Relaxed surfaces of NaTlF4 (P63mc)

Miller indices refer to the conventional cell with roughly a = 3.9 Å, c = 12.3 Å. A slab's termination, or an adsorbate's site, needn't be the most stable one. Unless it was free, the lattice is the bulk crystal's, which may come from another functional.

A (10-10) slab (32 F, 8 Na and 8 Tl atoms), relaxed in r2SCAN:
48
Lattice="3.9236 0 0 0 12.2437 0 0 0 29.5444" pbc="T T F"
F 1.962 9.457 7.419
F 0 7.139 8.485
Tl 0 9.207 8.522
F 0 11.271 8.73
F 1.962 2.459 9.627
Na 1.962 6.251 9.654
F 1.962 8.542 9.791
Na 1.962 12.223 9.801
F 0 4.933 10.101
Tl 0 2.963 10.717
F 0 0.872 10.805
F 0 9.687 10.92
F 1.962 3.768 11.891
F 1.962 6.984 12.017
Tl 1.962 9.116 11.985
F 1.962 11.238 12.022
F 0 2.466 12.946
Na 0 0.017 13.02
F 0 8.524 13.178
Na 0 6.23 13.311
F 1.962 0.98 14.068
Tl 1.962 3.088 14.117
F 1.962 5.197 14.272
F 1.962 9.689 14.303
F 0 3.568 15.242
F 0 11.319 15.273
Tl 0 9.209 15.428
F 0 7.102 15.476
Na 1.962 0.108 16.234
F 1.962 2.402 16.366
Na 1.962 6.139 16.525
F 1.962 8.588 16.598
F 0 0.862 17.527
F 0 5.116 17.522
Tl 0 2.994 17.56
F 0 9.89 17.653
F 1.962 3.565 18.624
F 1.962 6.994 18.739
Tl 1.962 9.085 18.827
F 1.962 11.055 19.444
Na 0 6.101 19.744
F 0 2.421 19.754
Na 0 0.129 19.891
F 0 8.581 19.918
F 1.962 5.15 20.814
Tl 1.962 3.085 21.022
F 1.962 1.017 21.059
F 0 3.336 22.126

A (21-30) slab (64 F, 16 Na and 16 Tl atoms), relaxed in r2SCAN with the first 40 atoms held:
96
Lattice="10.3809 0 0 0 12.2437 0 0 0 25.5225" pbc="T T F"
Na 9.639 0.037 10.835
F 9.639 2.414 10.835
Na 9.639 6.158 10.835
F 9.639 8.536 10.835
F 1.483 0.924 11.263
Tl 1.483 3.028 11.263
F 1.483 5.132 11.263
F 1.483 9.709 11.263
F 3.707 3.587 11.691
F 3.707 7.045 11.691
Tl 3.707 9.15 11.691
F 3.707 11.254 11.691
Na 5.932 0.037 12.119
F 5.932 2.414 12.119
Na 5.932 6.158 12.119
F 5.932 8.536 12.119
F 8.156 0.924 12.547
Tl 8.156 3.028 12.547
F 8.156 5.132 12.547
F 8.156 9.709 12.547
F 0 3.587 12.975
F 0 7.045 12.975
Tl 0 9.15 12.975
F 0 11.254 12.975
Na 2.224 0.037 13.403
F 2.224 2.414 13.403
Na 2.224 6.158 13.403
F 2.224 8.536 13.403
F 4.449 0.924 13.831
Tl 4.449 3.028 13.831
F 4.449 5.132 13.831
F 4.449 9.709 13.831
F 6.673 3.587 14.26
F 6.673 7.045 14.26
Tl 6.673 9.15 14.26
F 6.673 11.254 14.26
Na 8.898 0.037 14.688
F 8.898 2.414 14.688
Na 8.898 6.158 14.688
F 8.898 8.536 14.688
F 2.293 9.567 7.405
F 4.892 11.116 7.575
F 7.904 4.793 7.717
F 4.274 7.087 7.684
Tl 4.398 9.146 7.953
F 6.534 8.542 8.19
F 6.376 2.42 8.321
Na 6.361 6.242 8.337
Na 6.613 0.07 8.528
F 8.734 1.088 8.605
F 9.005 9.614 8.602
Tl 8.608 3.144 8.749
F 0.748 7.189 9.022
Tl 0.751 9.256 9.061
F 0.887 11.326 9.224
F 10.325 4.28 9.252
F 2.858 2.554 9.488
F 4.854 5.008 9.576
Na 2.802 6.197 9.59
F 3.013 8.51 9.63
Na 2.885 0.087 9.741
Tl 5.061 2.955 9.992
F 5.22 9.809 10.019
F 5.041 0.831 10.068
Tl 7.484 9.133 10.236
F 7.367 7.009 10.331
F 7.511 11.25 10.362
F 7.27 3.763 10.454
F 0.887 9.885 15.069
F 0.789 0.887 15.192
F 0.645 5.129 15.161
Tl 0.672 3.011 15.287
F 2.937 3.688 15.504
F 3.116 6.953 15.454
Tl 3.095 9.077 15.531
Na 5.271 6.209 15.781
Na 5.355 0.075 15.933
F 5.144 2.388 15.892
F 3.303 11.13 15.947
F 5.299 8.676 16.034
F 7.27 5.204 16.298
F 8.212 10.402 16.27
F 7.408 1.067 16.5
Tl 7.406 3.134 16.461
Tl 9.929 9.266 16.773
F 9.532 3.492 16.92
F 9.804 7.21 16.918
Na 1.544 6.192 16.994
Na 1.796 0.121 17.185
F 1.781 8.542 17.201
F 1.623 2.421 17.332
Tl 3.759 3.024 17.569
F 3.882 0.965 17.838
F 0.253 10.914 17.806
F 3.264 4.994 17.948
F 5.864 3.445 18.117

A (11-20) slab (48 F, 12 Na and 12 Tl atoms), relaxed in r2SCAN with the first 24 atoms held:
72
Lattice="6.7959 0 0 0 12.2437 0 0 0 24.629" pbc="T T F"
Na 0 0.037 11.334
F 2.265 0.924 11.334
F 0 2.414 11.334
Tl 2.265 3.028 11.334
F 4.531 3.587 11.334
F 2.265 5.132 11.334
Na 0 6.158 11.334
F 4.531 7.045 11.334
F 0 8.536 11.334
Tl 4.531 9.15 11.334
F 2.265 9.709 11.334
F 4.531 11.254 11.334
Na 3.398 0.037 13.295
F 5.663 0.924 13.295
F 3.398 2.414 13.295
Tl 5.663 3.028 13.295
F 1.133 3.587 13.295
F 5.663 5.132 13.295
Na 3.398 6.158 13.295
F 1.133 7.045 13.295
F 3.398 8.536 13.295
Tl 1.133 9.15 13.295
F 5.663 9.709 13.295
F 1.133 11.254 13.295
F 1.528 4.869 6.833
F 5.268 10.991 6.833
F 2.285 0.964 7.34
F 4.511 7.086 7.34
F 6.746 2.405 7.433
F 0.05 8.527 7.433
Tl 2.14 3.024 7.516
F 4.208 3.751 7.518
Tl 4.656 9.145 7.516
F 2.587 9.873 7.518
Na 0.109 0.079 7.643
Na 6.687 6.201 7.643
Tl 5.585 3.042 9.271
Tl 1.211 9.164 9.271
F 5.602 0.921 9.383
F 3.325 2.344 9.416
F 1.101 3.708 9.403
F 5.613 5.157 9.398
F 1.194 7.043 9.383
F 3.471 8.465 9.416
F 5.695 9.83 9.403
F 1.183 11.279 9.398
Na 3.352 0.04 9.495
Na 3.444 6.161 9.495
Na 6.749 0.04 15.134
Na 0.046 6.161 15.134
F 2.204 0.921 15.246
F 6.723 2.344 15.213
F 4.499 3.708 15.226
F 2.215 5.157 15.231
F 4.592 7.043 15.246
F 0.073 8.465 15.213
F 2.297 9.83 15.226
F 4.581 11.279 15.231
Tl 2.187 3.042 15.358
Tl 4.609 9.164 15.358
Na 3.507 0.079 16.986
Na 3.289 6.201 16.986
Tl 5.538 3.024 17.113
F 0.811 3.751 17.111
Tl 1.258 9.145 17.113
F 5.985 9.873 17.111
F 3.348 2.405 17.196
F 3.448 8.527 17.196
F 5.683 0.964 17.289
F 1.113 7.086 17.289
F 4.926 4.869 17.796
F 1.87 10.991 17.796

A (10-10) slab (48 F, 12 Na and 12 Tl atoms), relaxed in r2SCAN with the first 24 atoms held:
72
Lattice="3.9236 0 0 0 12.2437 0 0 0 36.3403" pbc="T T F"
F 0 3.587 15.339
F 0 7.045 15.339
Tl 0 9.15 15.339
F 0 11.254 15.339
Na 1.962 0.037 16.471
F 1.962 2.414 16.471
Na 1.962 6.158 16.471
F 1.962 8.536 16.471
F 0 0.924 17.604
Tl 0 3.028 17.604
F 0 5.132 17.604
F 0 9.709 17.604
F 1.962 3.587 18.736
F 1.962 7.045 18.736
Tl 1.962 9.15 18.736
F 1.962 11.254 18.736
Na 0 0.037 19.869
F 0 2.414 19.869
Na 0 6.158 19.869
F 0 8.536 19.869
F 1.962 0.924 21.002
Tl 1.962 3.028 21.002
F 1.962 5.132 21.002
F 1.962 9.709 21.002
F 1.962 9.454 7.376
F 0 7.144 8.471
Tl 0 9.218 8.483
F 0 11.285 8.692
F 1.962 2.455 9.648
Na 1.962 6.258 9.635
F 1.962 8.554 9.749
Na 1.962 12.234 9.808
F 0 4.938 10.179
Tl 0 2.952 10.761
F 0 0.868 10.85
F 0 9.71 10.867
F 1.962 3.705 11.926
Tl 1.962 9.127 11.932
F 1.962 6.981 11.959
F 1.962 11.256 12.002
F 0 2.447 13.027
F 0 8.504 13.094
Na 0 12.241 13.088
Na 0 6.196 13.189
F 1.962 0.954 14.191
Tl 1.962 3.051 14.186
F 1.962 5.152 14.249
F 1.962 9.69 14.21
F 0 3.568 22.131
F 0 7.076 22.149
F 0 11.273 22.092
Tl 0 9.172 22.154
Na 1.962 0.075 23.151
F 1.962 2.383 23.246
Na 1.962 6.119 23.252
F 1.962 8.569 23.313
F 0 5.134 24.338
F 0 0.859 24.381
Tl 0 3.005 24.408
F 0 9.827 24.414
F 1.962 3.588 25.473
F 1.962 6.99 25.49
Tl 1.962 9.074 25.579
F 1.962 11.06 26.161
Na 0 6.112 26.532
F 0 2.433 26.592
Na 0 0.136 26.706
F 0 8.577 26.693
F 1.962 5.163 27.648
F 1.962 1.022 27.869
Tl 1.962 3.096 27.857
F 0 3.332 28.964
